Relaxed surfaces of Fe3Al2Si3 (P-1)

Miller indices refer to the conventional cell with roughly a = 4.7 Å, b = 6.3 Å, c = 7.5 Å, alpha = 101.4°, beta = 105.9°, gamma = 101.2°. A slab's termination, or an adsorbate's site, needn't be the most stable one. Unless it was free, the lattice is the bulk crystal's, which may come from another functional.

A (010) slab (8 Al, 12 Fe and 12 Si atoms), relaxed in RPBE:
32
Lattice="4.6303 0 0 2.1754 7.1854 0 0 0 25.1277" pbc="T T F"
Si 2.415 3.79 7.221
Al 1.086 1.419 7.276
Al 5.627 6.498 7.495
Fe 3.402 1.702 7.649
Fe 4.707 4.171 7.915
Si 3.419 5.532 9.164
Si 4.605 2.501 9.466
Fe 2.362 3.37 9.496
Si 2.353 0.95 9.601
Fe 4.653 0.127 9.728
Si 5.74 5.179 9.862
Fe 4.607 6.485 11.335
Fe 3.597 1.865 11.46
Al 1.303 2.599 11.54
Al 3.374 4.337 11.646
Si 2.297 7.131 12.042
Si 5.642 5.247 13.086
Al 2.389 0.856 13.482
Al 4.461 2.593 13.587
Fe 2.166 3.327 13.668
Fe 3.332 5.892 13.792
Si 0.024 0.013 15.265
Fe 5.741 5.065 15.399
Si 3.411 4.242 15.527
Fe 3.401 1.822 15.632
Si 1.159 2.691 15.662
Si 4.52 6.845 15.964
Fe 1.057 1.021 17.213
Fe 2.362 3.49 17.479
Al 2.312 5.879 17.633
Si 3.348 1.402 17.907
Al 4.678 3.773 17.852

A (010) slab with N added as an adsorbate (16 Al, 24 Fe, 1 N and 24 Si atoms), relaxed in RPBE with the first 42 atoms held:
65
Lattice="-2.4549 7.1854 0 -9.2606 0 0 0 0 25.1277" pbc="T T F"
Al -8.175 1.419 6.026
Al -3.544 1.419 6.026
Si -6.845 3.79 5.971
Si -2.215 3.79 5.971
Al -8.264 6.498 6.245
Al -3.634 6.498 6.245
Fe -5.859 1.702 6.399
Fe -1.229 1.702 6.399
Fe -9.184 4.171 6.665
Fe -4.554 4.171 6.665
Si -10.472 5.532 7.914
Si -5.841 5.532 7.914
Si -9.286 2.501 8.216
Si -4.656 2.501 8.216
Fe -6.898 3.37 8.246
Fe -2.268 3.37 8.246
Si -6.908 0.95 8.351
Si -2.277 0.95 8.351
Fe -9.238 0.127 8.478
Fe -4.608 0.127 8.478
Si -8.151 5.179 8.612
Si -3.521 5.179 8.612
Fe -9.284 6.485 10.085
Fe -4.654 6.485 10.085
Fe -5.663 1.865 10.21
Fe -1.033 1.865 10.21
Al -7.958 2.599 10.29
Al -3.328 2.599 10.29
Al -10.517 4.337 10.396
Al -5.886 4.337 10.396
Si -11.594 7.131 10.792
Si -6.963 7.131 10.792
Si -8.249 5.247 11.836
Si -3.619 5.247 11.836
Al -6.871 0.856 12.232
Al -2.241 0.856 12.232
Al -9.43 2.593 12.337
Al -4.8 2.593 12.337
Fe -7.094 3.327 12.418
Fe -2.464 3.327 12.418
Fe -10.558 5.892 12.542
Fe -5.928 5.892 12.542
Si -9.234 0.004 14.017
Si -4.621 0.012 14.002
Fe -8.15 5.058 14.15
Fe -3.504 5.067 14.162
Si -10.473 4.235 14.275
Si -5.838 4.243 14.277
Fe -5.867 1.827 14.379
Fe -1.219 1.816 14.409
Si -8.109 2.691 14.411
Si -3.474 2.692 14.398
Si -9.38 6.829 14.731
Si -4.744 6.849 14.707
Fe -3.622 1.024 15.934
Fe -8.135 1.041 16.005
Fe -6.895 3.484 16.213
Fe -2.249 3.456 16.22
Al -6.928 5.877 16.377
Al -2.425 5.778 16.505
Al -4.567 3.725 16.61
Al -9.214 3.878 16.595
Si -5.884 1.426 16.67
Si -1.462 1.366 16.742
N -0.158 0.308 17.198

A (010) slab with N added as an adsorbate (16 Al, 24 Fe, 1 N and 24 Si atoms), relaxed in RPBE with the first 42 atoms held:
65
Lattice="-2.4549 7.1854 0 -9.2606 0 0 0 0 25.1277" pbc="T T F"
Al -8.175 1.419 6.026
Al -3.544 1.419 6.026
Si -6.845 3.79 5.971
Si -2.215 3.79 5.971
Al -8.264 6.498 6.245
Al -3.634 6.498 6.245
Fe -5.859 1.702 6.399
Fe -1.229 1.702 6.399
Fe -9.184 4.171 6.665
Fe -4.554 4.171 6.665
Si -10.472 5.532 7.914
Si -5.841 5.532 7.914
Si -9.286 2.501 8.216
Si -4.656 2.501 8.216
Fe -6.898 3.37 8.246
Fe -2.268 3.37 8.246
Si -6.908 0.95 8.351
Si -2.277 0.95 8.351
Fe -9.238 0.127 8.478
Fe -4.608 0.127 8.478
Si -8.151 5.179 8.612
Si -3.521 5.179 8.612
Fe -9.284 6.485 10.085
Fe -4.654 6.485 10.085
Fe -5.663 1.865 10.21
Fe -1.033 1.865 10.21
Al -7.958 2.599 10.29
Al -3.328 2.599 10.29
Al -10.517 4.337 10.396
Al -5.886 4.337 10.396
Si -11.594 7.131 10.792
Si -6.963 7.131 10.792
Si -8.249 5.247 11.836
Si -3.619 5.247 11.836
Al -6.871 0.856 12.232
Al -2.241 0.856 12.232
Al -9.43 2.593 12.337
Al -4.8 2.593 12.337
Fe -7.094 3.327 12.418
Fe -2.464 3.327 12.418
Fe -10.558 5.892 12.542
Fe -5.928 5.892 12.542
Si -4.601 0.04 13.983
Si -2.455 7.184 14.009
Fe -8.12 5.068 14.168
Fe -3.534 5.058 14.159
Si -10.457 4.235 14.296
Si -5.841 4.245 14.268
Fe -5.866 1.838 14.393
Fe -1.221 1.817 14.382
Si -8.124 2.688 14.416
Si -3.441 2.678 14.378
Si -4.757 6.833 14.743
Si -9.388 6.851 14.659
Fe -8.22 1.008 15.952
Fe -3.581 1.05 15.961
Fe -2.259 3.481 16.216
Fe -6.908 3.52 16.269
Al -2.352 5.866 16.382
Al -7.166 6.111 16.415
Al -4.548 3.607 16.533
Si -5.97 1.361 16.664
Si -1.279 1.391 16.67
Al -9.331 3.741 16.82
N -7.754 4.611 17.367
